Relaxed structures: P-4m2 InGaP2(100) [zincblende (110)] on Fm-3m Rb2Se(111)

5 cells of InGaP2(100) on 4 of Rb2Se(111), with [001] along [10-1]; the film is strained by −1.0% and −1.7% in the plane and +0.9% along its normal. The learned potential PET-MAD placed the film on the substrate, for up to three pairs of terminations. DFT then relaxed up to 6 Å on each side of the interface, with the rest of the substrate held and the rest of the film rigid, and the same atoms of each slab alone.

The interface (30 Ga, 30 In, 60 P, 32 Rb and 16 Se atoms), relaxed in r2SCAN+rVV10:
168
Lattice="5.6517 0 0 0 19.578 0 0 0 56" pbc="T T F"
Rb 5.649 3.27 7.121
Rb 2.823 8.164 7.121
Rb 5.649 13.059 7.121
Rb 2.823 17.953 7.121
Se 5.649 0.01 8.293
Se 2.823 4.905 8.293
Se 5.649 9.799 8.293
Se 2.823 14.694 8.293
Rb 2.827 1.638 9.5
Rb 0.001 6.532 9.5
Rb 2.827 11.427 9.5
Rb 0.001 16.321 9.5
Rb 0 0 11.796
Rb 2.826 4.894 11.796
Rb 0 9.789 11.796
Rb 2.826 14.683 11.796
Se 2.826 1.631 12.949
Se 0 6.526 12.949
Se 2.826 11.421 12.949
Se 0 16.315 12.949
Rb 0 3.263 14.103
Rb 2.826 8.158 14.103
Rb 0 13.052 14.103
Rb 2.826 17.947 14.103
Rb 2.826 1.631 16.41
Rb 0 6.526 16.41
Rb 2.826 11.421 16.41
Rb 0 16.315 16.41
Se 0 3.263 17.564
Se 2.826 8.158 17.564
Se 0 13.052 17.564
Se 2.826 17.947 17.564
Rb 0 0 18.718
Rb 2.826 4.894 18.718
Rb 0 9.789 18.718
Rb 2.826 14.683 18.718
Rb 0.011 12.977 21.045
Rb 2.865 17.985 21.044
Rb 5.642 3.247 21.056
Rb 2.839 8.17 21.067
Se 2.809 14.626 22.133
Se 0.078 0.021 22.163
Se 2.776 4.873 22.162
Se 0.056 9.787 22.187
Rb 5.628 16.279 23.066
Rb 5.564 6.493 23.316
Rb 2.957 1.643 23.574
Rb 2.951 11.452 23.569
P 5.543 0.607 26.266
P 5.556 4.505 26.306
P 5.543 8.407 26.298
P 5.564 12.337 26.26
P 5.54 16.266 26.374
Ga 0.919 10.367 27.022
Ga 0.95 14.295 27.016
Ga 0.927 18.238 27.042
Ga 0.91 2.549 27.068
Ga 0.933 6.46 27.07
In 4.188 12.334 28.446
In 4.196 0.607 28.468
In 4.167 4.507 28.462
In 4.176 8.415 28.471
In 4.14 16.261 28.503
P 2.6 10.379 28.637
P 2.599 2.547 28.661
P 2.602 6.464 28.677
P 2.601 14.281 28.654
P 2.598 18.24 28.66
P 5.631 0.596 30.579
P 5.624 4.507 30.568
P 5.63 8.428 30.573
Ga 1.306 10.383 30.64
P 5.625 12.334 30.563
Ga 1.297 14.289 30.644
P 5.632 16.254 30.575
Ga 1.297 18.218 30.649
Ga 1.299 2.553 30.65
Ga 1.293 6.465 30.654
In 4.151 0.593 32.624
P 2.59 2.553 32.623
In 4.151 4.509 32.624
P 2.59 6.469 32.623
In 4.151 8.424 32.624
P 2.59 10.384 32.623
In 4.151 12.34 32.624
P 2.59 14.3 32.623
In 4.151 16.255 32.624
P 2.59 18.216 32.623
P 0.01 0.582 34.635
Ga 1.319 2.541 34.633
P 0.01 4.497 34.635
Ga 1.319 6.457 34.633
P 0.01 8.413 34.635
Ga 1.319 10.372 34.633
P 0.01 12.329 34.635
Ga 1.319 14.288 34.633
P 0.01 16.244 34.635
Ga 1.319 18.203 34.633
In 4.151 0.593 36.646
P 2.59 2.553 36.645
In 4.151 4.509 36.646
P 2.59 6.469 36.645
In 4.151 8.424 36.646
P 2.59 10.384 36.645
In 4.151 12.34 36.646
P 2.59 14.3 36.645
In 4.151 16.255 36.646
P 2.59 18.216 36.645
P 0.01 0.582 38.657
Ga 1.319 2.541 38.655
P 0.01 4.497 38.657
Ga 1.319 6.457 38.655
P 0.01 8.413 38.657
Ga 1.319 10.372 38.655
P 0.01 12.329 38.657
Ga 1.319 14.288 38.655
P 0.01 16.244 38.657
Ga 1.319 18.203 38.655
In 4.151 0.593 40.668
P 2.59 2.553 40.666
In 4.151 4.509 40.668
P 2.59 6.469 40.666
In 4.151 8.424 40.668
P 2.59 10.384 40.666
In 4.151 12.34 40.668
P 2.59 14.3 40.666
In 4.151 16.255 40.668
P 2.59 18.216 40.666
P 0.01 0.582 42.678
Ga 1.319 2.541 42.677
P 0.01 4.497 42.678
Ga 1.319 6.457 42.677
P 0.01 8.413 42.678
Ga 1.319 10.372 42.677
P 0.01 12.329 42.678
Ga 1.319 14.288 42.677
P 0.01 16.244 42.678
Ga 1.319 18.203 42.677
In 4.136 0.586 44.662
P 2.564 2.544 44.697
In 4.136 4.502 44.662
P 2.564 6.459 44.697
In 4.136 8.417 44.662
P 2.564 10.375 44.697
In 4.136 12.333 44.662
P 2.564 14.291 44.697
In 4.136 16.248 44.662
P 2.564 18.206 44.697
P 5.646 0.584 46.705
Ga 1.314 2.542 46.745
P 5.646 4.499 46.705
Ga 1.314 6.458 46.745
P 5.646 8.415 46.705
Ga 1.314 10.373 46.745
P 5.646 12.331 46.705
Ga 1.314 14.289 46.745
P 5.646 16.246 46.705
Ga 1.314 18.204 46.745
In 3.749 0.584 48.311
In 3.749 4.5 48.311
In 3.749 8.415 48.311
In 3.749 12.331 48.311
In 3.749 16.246 48.311
P 2.369 2.541 48.884
P 2.369 6.457 48.884
P 2.369 10.373 48.884
P 2.369 14.288 48.884
P 2.369 18.204 48.884

The strained slab of P-4m2 InGaP2(100) [zincblende (110)] alone (30 Ga, 30 In and 60 P atoms), relaxed in r2SCAN+rVV10:
120
Lattice="5.6517 0 0 0 19.578 0 0 0 35.84" pbc="T T F"
P 5.545 0.592 6.625
P 5.543 4.508 6.624
P 5.543 8.423 6.624
P 5.543 12.338 6.624
P 5.543 16.253 6.624
Ga 0.936 2.55 7.355
Ga 0.936 6.465 7.355
Ga 0.936 10.381 7.355
Ga 0.936 14.296 7.355
Ga 0.936 18.211 7.356
In 4.167 0.592 8.787
In 4.167 4.508 8.786
In 4.167 8.423 8.786
In 4.167 12.339 8.786
In 4.167 16.254 8.786
P 2.603 2.55 8.984
P 2.603 6.466 8.984
P 2.603 10.381 8.984
P 2.603 14.296 8.984
P 2.603 18.212 8.984
P 5.626 0.592 10.893
P 5.625 4.507 10.893
P 5.625 8.423 10.893
P 5.625 12.339 10.893
P 5.625 16.254 10.893
Ga 1.296 2.55 10.971
Ga 1.296 6.465 10.971
Ga 1.296 10.381 10.971
Ga 1.296 14.296 10.971
Ga 1.296 18.212 10.971
In 4.146 0.592 12.944
P 2.585 2.552 12.943
In 4.146 4.507 12.944
P 2.585 6.468 12.943
In 4.146 8.423 12.944
P 2.585 10.383 12.943
In 4.146 12.339 12.944
P 2.585 14.299 12.943
In 4.146 16.254 12.944
P 2.585 18.214 12.943
P 0.005 0.58 14.955
Ga 1.314 2.54 14.953
P 0.005 4.496 14.955
Ga 1.314 6.455 14.953
P 0.005 8.412 14.955
Ga 1.314 10.371 14.953
P 0.005 12.327 14.955
Ga 1.314 14.287 14.953
P 0.005 16.243 14.955
Ga 1.314 18.202 14.953
In 4.146 0.592 16.966
P 2.585 2.552 16.964
In 4.146 4.507 16.966
P 2.585 6.468 16.964
In 4.146 8.423 16.966
P 2.585 10.383 16.964
In 4.146 12.339 16.966
P 2.585 14.299 16.964
In 4.146 16.254 16.966
P 2.585 18.214 16.964
P 0.005 0.58 18.977
Ga 1.314 2.54 18.975
P 0.005 4.496 18.977
Ga 1.314 6.455 18.975
P 0.005 8.412 18.977
Ga 1.314 10.371 18.975
P 0.005 12.327 18.977
Ga 1.314 14.287 18.975
P 0.005 16.243 18.977
Ga 1.314 18.202 18.975
In 4.146 0.592 20.988
P 2.585 2.552 20.986
In 4.146 4.507 20.988
P 2.585 6.468 20.986
In 4.146 8.423 20.988
P 2.585 10.383 20.986
In 4.146 12.339 20.988
P 2.585 14.299 20.986
In 4.146 16.254 20.988
P 2.585 18.214 20.986
P 0.005 0.58 22.998
Ga 1.314 2.54 22.997
P 0.005 4.496 22.998
Ga 1.314 6.455 22.997
P 0.005 8.412 22.998
Ga 1.314 10.371 22.997
P 0.005 12.327 22.998
Ga 1.314 14.287 22.997
P 0.005 16.243 22.998
Ga 1.314 18.202 22.997
In 4.131 0.585 24.982
P 2.559 2.542 25.016
In 4.131 4.5 24.982
P 2.559 6.458 25.016
In 4.131 8.416 24.982
P 2.559 10.374 25.016
In 4.131 12.332 24.982
P 2.559 14.289 25.016
In 4.131 16.247 24.982
P 2.559 18.205 25.016
P 5.641 0.582 27.025
P 5.641 4.498 27.025
P 5.641 8.414 27.025
P 5.641 12.329 27.025
P 5.641 16.245 27.025
Ga 1.309 2.541 27.065
Ga 1.309 6.456 27.065
Ga 1.309 10.372 27.065
Ga 1.309 14.288 27.065
Ga 1.309 18.203 27.065
In 3.744 0.583 28.631
In 3.744 4.498 28.631
In 3.744 8.414 28.631
In 3.744 12.329 28.631
In 3.744 16.245 28.631
P 2.364 2.54 29.203
P 2.364 6.456 29.203
P 2.364 10.371 29.203
P 2.364 14.287 29.203
P 2.364 18.202 29.203

The interface (30 Ga, 30 In, 60 P, 32 Rb and 16 Se atoms), relaxed in r2SCAN+rVV10:
168
Lattice="5.6517 0 0 0 19.578 0 0 0 56" pbc="T T F"
Rb 5.649 3.27 7.196
Rb 2.823 8.164 7.196
Rb 5.649 13.059 7.196
Rb 2.823 17.953 7.196
Se 5.649 0.01 8.368
Se 2.823 4.905 8.368
Se 5.649 9.799 8.368
Se 2.823 14.694 8.368
Rb 2.827 1.638 9.575
Rb 0.001 6.532 9.575
Rb 2.827 11.427 9.575
Rb 0.001 16.321 9.575
Rb 0 0 11.871
Rb 2.826 4.894 11.871
Rb 0 9.789 11.871
Rb 2.826 14.683 11.871
Se 2.826 1.631 13.024
Se 0 6.526 13.024
Se 2.826 11.421 13.024
Se 0 16.315 13.024
Rb 0 3.263 14.178
Rb 2.826 8.158 14.178
Rb 0 13.052 14.178
Rb 2.826 17.947 14.178
Rb 2.826 1.631 16.485
Rb 0 6.526 16.485
Rb 2.826 11.421 16.485
Rb 0 16.315 16.485
Se 0 3.263 17.639
Se 2.826 8.158 17.639
Se 0 13.052 17.639
Se 2.826 17.947 17.639
Rb 0 0 18.793
Rb 2.826 4.894 18.793
Rb 0 9.789 18.793
Rb 2.826 14.683 18.793
Rb 5.615 3.518 21.107
Rb 2.821 8.205 21.114
Rb 0.11 13.057 21.072
Rb 2.821 17.86 21.67
Se 2.855 4.954 22.12
Se 5.598 9.808 22.202
Se 3.049 14.693 22.164
Rb 2.461 1.84 23.204
Rb 2.737 11.441 23.273
Se 5.316 19.454 23.47
Rb 0.205 6.65 23.608
Rb 0.436 15.84 23.96
In 4.429 19.469 25.98
P 2.71 17.579 26.103
P 2.692 5.784 26.158
P 2.636 9.707 26.215
P 2.64 13.588 26.186
P 2.768 1.801 26.281
In 4.083 3.804 26.706
In 4.017 7.762 26.785
In 4.057 11.651 26.777
In 3.956 15.594 26.775
Ga 1.648 17.62 28.216
P 0.222 19.481 28.153
Ga 1.638 1.777 28.31
P 0.337 3.796 28.305
Ga 1.631 5.762 28.295
P 0.297 7.726 28.332
Ga 1.581 9.703 28.329
Ga 1.584 13.626 28.312
P 0.303 15.611 28.276
P 0.279 11.662 28.373
P 2.865 1.845 30.35
In 4.438 3.801 30.327
P 2.863 5.769 30.337
P 2.852 9.693 30.342
P 2.852 13.645 30.336
In 4.437 15.61 30.33
P 2.839 17.546 30.309
In 4.459 19.474 30.26
In 4.417 7.728 30.363
In 4.388 11.673 30.383
Ga 1.596 1.866 32.341
P 0.287 3.823 32.343
Ga 1.596 5.782 32.341
P 0.287 7.738 32.343
Ga 1.596 9.697 32.341
P 0.287 11.654 32.343
Ga 1.596 13.613 32.341
P 0.287 15.569 32.343
Ga 1.596 17.529 32.341
P 0.287 19.485 32.343
P 2.867 1.879 34.352
In 4.427 3.834 34.354
P 2.867 5.794 34.352
In 4.427 7.75 34.354
P 2.867 9.71 34.352
In 4.427 11.665 34.354
P 2.867 13.625 34.352
In 4.427 15.581 34.354
P 2.867 17.541 34.352
In 4.427 19.496 34.354
Ga 1.596 1.866 36.363
P 0.287 3.823 36.365
Ga 1.596 5.782 36.363
P 0.287 7.738 36.365
Ga 1.596 9.697 36.363
P 0.287 11.654 36.365
Ga 1.596 13.613 36.363
P 0.287 15.569 36.365
Ga 1.596 17.529 36.363
P 0.287 19.485 36.365
P 2.867 1.879 38.374
In 4.427 3.834 38.376
P 2.867 5.794 38.374
In 4.427 7.75 38.376
P 2.867 9.71 38.374
In 4.427 11.665 38.376
P 2.867 13.625 38.374
In 4.427 15.581 38.376
P 2.867 17.541 38.374
In 4.427 19.496 38.376
Ga 1.596 1.866 40.385
P 0.287 3.823 40.386
Ga 1.596 5.782 40.385
P 0.287 7.738 40.386
Ga 1.596 9.697 40.385
P 0.287 11.654 40.386
Ga 1.596 13.613 40.385
P 0.287 15.569 40.386
Ga 1.596 17.529 40.385
P 0.287 19.485 40.386
P 2.867 1.879 42.396
In 4.427 3.834 42.397
P 2.867 5.794 42.396
In 4.427 7.75 42.397
P 2.867 9.71 42.396
In 4.427 11.665 42.397
P 2.867 13.625 42.396
In 4.427 15.581 42.397
P 2.867 17.541 42.396
In 4.427 19.496 42.397
Ga 1.576 1.877 44.367
P 0.257 3.834 44.439
Ga 1.576 5.792 44.367
P 0.257 7.75 44.439
Ga 1.576 9.708 44.367
P 0.257 11.665 44.439
Ga 1.576 13.623 44.367
P 0.257 15.581 44.439
Ga 1.576 17.539 44.367
P 0.257 19.497 44.439
P 2.881 1.876 46.354
P 2.881 5.792 46.354
P 2.881 9.707 46.354
P 2.881 13.623 46.354
P 2.881 17.538 46.354
In 4.443 3.834 46.543
In 4.443 7.75 46.543
In 4.443 11.665 46.543
In 4.443 15.581 46.543
In 4.443 19.497 46.543
Ga 1.234 1.876 47.996
Ga 1.234 5.792 47.996
Ga 1.234 9.707 47.996
Ga 1.234 13.623 47.996
Ga 1.234 17.538 47.996
P 0.178 3.833 48.706
P 0.178 7.748 48.706
P 0.178 11.664 48.706
P 0.178 15.58 48.706
P 0.178 19.495 48.706

The strained slab of P-4m2 InGaP2(100) [zincblende (110)] alone (30 Ga, 30 In and 60 P atoms), relaxed in r2SCAN+rVV10:
120
Lattice="5.6517 0 0 0 19.578 0 0 0 35.84" pbc="T T F"
P 2.659 1.882 6.637
P 2.66 5.797 6.637
P 2.66 9.714 6.638
P 2.66 13.629 6.637
P 2.659 17.545 6.637
In 4.048 3.839 7.197
In 4.048 7.755 7.197
In 4.048 11.671 7.197
In 4.048 15.587 7.197
In 4.048 19.502 7.197
Ga 1.62 1.882 8.766
P 0.292 3.84 8.808
Ga 1.619 5.797 8.766
P 0.292 7.755 8.808
Ga 1.619 9.713 8.766
P 0.293 11.671 8.808
Ga 1.62 13.629 8.767
P 0.292 15.587 8.808
Ga 1.62 17.544 8.766
P 0.292 19.502 8.807
P 2.857 1.882 10.823
In 4.43 3.84 10.846
P 2.858 5.798 10.823
In 4.43 7.756 10.846
P 2.857 9.714 10.823
In 4.43 11.672 10.846
P 2.858 13.63 10.823
In 4.43 15.588 10.846
P 2.857 17.545 10.823
In 4.43 19.503 10.845
Ga 1.609 1.881 12.841
P 0.299 3.837 12.842
Ga 1.609 5.796 12.841
P 0.299 7.753 12.842
Ga 1.609 9.712 12.841
P 0.299 11.668 12.842
Ga 1.609 13.627 12.841
P 0.299 15.584 12.842
Ga 1.609 17.543 12.841
P 0.299 19.499 12.842
P 2.879 1.893 14.852
In 4.44 3.848 14.854
P 2.879 5.809 14.852
In 4.44 7.764 14.854
P 2.879 9.724 14.852
In 4.44 11.68 14.854
P 2.879 13.64 14.852
In 4.44 15.595 14.854
P 2.879 17.555 14.852
In 4.44 19.511 14.854
Ga 1.609 1.881 16.863
P 0.299 3.837 16.864
Ga 1.609 5.796 16.863
P 0.299 7.753 16.864
Ga 1.609 9.712 16.863
P 0.299 11.668 16.864
Ga 1.609 13.627 16.863
P 0.299 15.584 16.864
Ga 1.609 17.543 16.863
P 0.299 19.499 16.864
P 2.879 1.893 18.873
In 4.44 3.848 18.875
P 2.879 5.809 18.873
In 4.44 7.764 18.875
P 2.879 9.724 18.873
In 4.44 11.68 18.875
P 2.879 13.64 18.873
In 4.44 15.595 18.875
P 2.879 17.555 18.873
In 4.44 19.511 18.875
Ga 1.609 1.881 20.884
P 0.299 3.837 20.886
Ga 1.609 5.796 20.884
P 0.299 7.753 20.886
Ga 1.609 9.712 20.884
P 0.299 11.668 20.886
Ga 1.609 13.627 20.884
P 0.299 15.584 20.886
Ga 1.609 17.543 20.884
P 0.299 19.499 20.886
P 2.879 1.893 22.895
In 4.44 3.848 22.897
P 2.879 5.809 22.895
In 4.44 7.764 22.897
P 2.879 9.724 22.895
In 4.44 11.68 22.897
P 2.879 13.64 22.895
In 4.44 15.595 22.897
P 2.879 17.555 22.895
In 4.44 19.511 22.897
Ga 1.589 1.891 24.866
P 0.27 3.849 24.938
Ga 1.589 5.806 24.866
P 0.27 7.764 24.938
Ga 1.589 9.722 24.866
P 0.27 11.68 24.938
Ga 1.589 13.638 24.866
P 0.27 15.595 24.938
Ga 1.589 17.553 24.866
P 0.27 19.511 24.938
P 2.894 1.89 26.853
P 2.894 5.806 26.853
P 2.894 9.722 26.853
P 2.894 13.637 26.853
P 2.894 17.553 26.853
In 4.455 3.848 27.043
In 4.455 7.764 27.043
In 4.455 11.68 27.043
In 4.455 15.595 27.043
In 4.455 19.511 27.043
Ga 1.246 1.89 28.495
Ga 1.246 5.806 28.495
Ga 1.246 9.722 28.495
Ga 1.246 13.637 28.495
Ga 1.246 17.553 28.495
P 0.191 3.847 29.205
P 0.191 7.763 29.205
P 0.191 11.678 29.205
P 0.191 15.594 29.205
P 0.191 19.51 29.205
